Relaxed crystal structures

Li3Mg8Si4 (Pm-3m), relaxed in r2SCAN:
{"group": "Pm-3m", "cell": {"a": 6.511}, "sites": [["Si", "1a", 0, 0, 0], ["Si", "3c", 0, 0.5, 0.5], ["Mg", "8g", 0.2562, 0.2562, 0.2562], ["Li", "3d", 0.5, 0, 0]]}

LiMg2CuGe2 (P-4m2), relaxed in r2SCAN:
{"group": "P-4m2", "cell": {"a": 3.928, "c": 6.488}, "sites": [["Cu", "1a", 0, 0, 0], ["Li", "1b", 0.5, 0.5, 0], ["Ge", "2g", 0, 0.5, 0.2425], ["Mg", "2g", 0, 0.5, 0.6649]]}

MgZnGa (P4/nmm), relaxed in r2SCAN:
{"group": "P4/nmm", "origin": 2, "cell": {"a": 3.979, "c": 6.698}, "sites": [["Zn", "2a", 0.75, 0.25, 0], ["Ga", "2c", 0.25, 0.25, 0.2518], ["Mg", "2c", 0.25, 0.25, 0.6598]]}
